Relaxed point defects in AgCd2AlTe4 (I-42m)

Each is one defect in a periodic cell, named by the atoms that it adds and removes. Nearby atoms may have rearranged, and its site needn't be the most stable one. Unless it was free, the lattice is the bulk crystal's, which may come from another functional.

Cd in place of one Al atom (Ag6Al5Cd13Te24, atomic moments summing to 0.7 μB), relaxed in r2SCAN+rVV10:
48
Lattice="3.2152 -9.6457 -6.2629 3.2152 9.6457 -6.2629 9.6457 -3.2152 6.2629" pbc="T T T"
Cd 6.398 -3.222 -9.446
Te 4.775 -1.655 -7.833
Te 11.292 -1.545 -7.762
Te 8.088 1.651 -7.825
Te 7.948 -4.841 -7.727
Te 4.909 4.871 -7.742
Al 6.424 -6.402 -6.277
Ag 9.654 -3.212 -6.259
Cd 6.428 0 -6.317
Al 12.828 -0.016 -6.282
Al 6.437 6.418 -6.263
Ag 16.04 -3.226 -6.214
Ag 3.248 3.245 -6.234
Te 7.995 -7.957 -4.858
Te 11.303 -4.92 -4.828
Te 4.903 -4.84 -4.815
Te 14.368 -1.521 -4.782
Te 11.321 1.518 -4.773
Te 7.963 4.876 -4.779
Te 4.901 7.957 -4.798
Te 8.054 -1.626 -4.684
Te 4.809 1.608 -4.669
Cd 6.443 -9.602 -3.186
Cd 3.257 -6.416 -3.183
Cd 9.629 -6.435 -3.151
Cd 12.84 -3.248 -3.169
Cd 6.464 -3.242 -3.087
Cd 9.688 -0.052 -3.099
Cd 3.186 0.026 -3.075
Cd 6.404 3.236 -3.093
Cd 12.862 3.203 -3.127
Te 11.148 -8.13 -1.484
Te 4.755 -1.69 -1.464
Te 8.118 1.662 -1.497
Te 11.186 4.755 -1.468
Te 8.151 -4.773 -1.428
Te 11.259 -1.689 -1.425
Te 1.628 1.681 -1.412
Ag 12.801 -6.454 -0.024
Ag 6.463 -6.415 0.026
Al 9.686 -3.215 0.015
Ag 6.459 -0.017 -0.029
Al 9.639 3.2 -0.034
Te 11.15 1.649 1.45
Te 11.197 -4.764 1.505
Te 8.114 -1.691 1.469
Cd 6.426 -3.223 3.121
Cd 9.637 -0.015 3.142

Cd in place of one Al atom (Ag12Al11Cd25Te48, charge +1), relaxed in r2SCAN+rVV10:
96
Lattice="-9.6457 -9.6457 -6.2629 9.6457 -9.6457 -6.2629 6.4305 -6.4305 12.5257" pbc="T T T"
Te -1.653 -17.604 -11.017
Cd 0.063 -16.038 -9.397
Te 1.654 -17.659 -7.795
Te -1.534 -14.415 -7.73
Te 4.931 -14.36 -7.748
Ag 3.264 -16.031 -6.291
Al 0.004 -12.88 -6.256
Al -6.461 -12.82 -6.263
Al 6.471 -12.828 -6.272
Ag 3.183 -9.654 -6.264
Cd 0.009 -19.293 -6.224
Te 4.88 -17.735 -4.796
Te -4.919 -14.351 -4.796
Te 1.556 -14.417 -4.798
Te 7.989 -14.42 -4.842
Te -7.984 -11.29 -4.778
Te -1.527 -11.334 -4.794
Te 4.886 -11.316 -4.816
Te -4.839 -7.964 -4.846
Te 1.54 -7.958 -4.797
Te 1.67 -20.95 -4.721
Te -1.647 -17.634 -4.723
Cd 6.433 -16.035 -3.151
Cd -6.391 -9.603 -3.154
Cd 3.224 -19.299 -3.122
Cd -0.024 -16.047 -3.119
Cd -3.205 -12.867 -3.123
Cd 3.235 -12.865 -3.139
Cd 9.635 -12.877 -3.142
Cd 0.007 -9.654 -3.141
Cd 6.425 -9.648 -3.12
Cd -3.213 -6.426 -3.144
Cd 3.221 -6.412 -3.135
Te 1.655 -17.629 -1.485
Te 8.116 -17.576 -1.484
Te 4.728 -14.563 -1.46
Te 8.014 -11.29 -1.535
Te -4.758 -11.177 -1.482
Te 1.693 -11.184 -1.48
Te -1.684 -8.116 -1.491
Te 4.758 -8.089 -1.466
Te 1.675 -4.733 -1.485
Te 4.783 -20.961 -1.449
Te -1.664 -14.497 -1.434
Ag 0.018 -6.453 -0.051
Ag 6.439 -25.68 0.011
Al 3.246 -22.507 0.021
Ag 6.446 -19.248 -0.021
Al -3.182 -16.085 -0.005
Al 3.188 -16.104 0.002
Al 9.666 -16.055 -0.005
Ag -6.369 -12.904 -0.001
Ag 6.402 -12.893 -0.009
Ag 0.021 -12.817 0.031
Al -3.228 -9.635 -0.006
Al 3.227 -9.646 -0.002
Ag 6.382 -6.381 0.014
Te 8.132 -20.926 1.427
Te -1.641 -17.626 1.45
Te 1.69 -20.966 1.468
Te 4.747 -17.629 1.468
Te 11.19 -17.585 1.487
Te -4.708 -14.549 1.479
Te 1.676 -14.535 1.469
Te 8.122 -14.519 1.468
Te -1.681 -11.155 1.475
Te 4.776 -11.179 1.468
Te 1.693 -8.094 1.456
Cd 3.21 -19.296 3.15
Cd 9.656 -19.28 3.13
Cd 0 -16.071 3.132
Cd 6.444 -16.075 3.106
Cd 12.88 -16.047 3.145
Cd 3.225 -12.855 3.12
Cd -3.203 -12.843 3.136
Cd 0.007 -9.616 3.119
Cd 6.423 -9.605 3.142
Cd 3.247 -6.427 3.126
Cd 9.682 -12.866 3.152
Te 7.957 -17.762 4.789
Te 1.537 -17.74 4.797
Te -1.527 -14.383 4.793
Te 4.911 -14.396 4.771
Te 11.338 -14.416 4.841
Te 1.554 -11.294 4.771
Te 7.974 -11.318 4.768
Te 4.877 -7.962 4.828
Te 1.561 -4.879 4.785
Ag 3.265 -16.093 6.233
Al 0.029 -12.845 6.241
Al 6.437 -12.85 6.247
Ag 9.656 -9.676 6.247
Ag 3.197 -9.639 6.289
Te 4.898 -11.314 7.722
Cd 6.44 -9.631 9.37
Te 4.793 -8.074 11.057
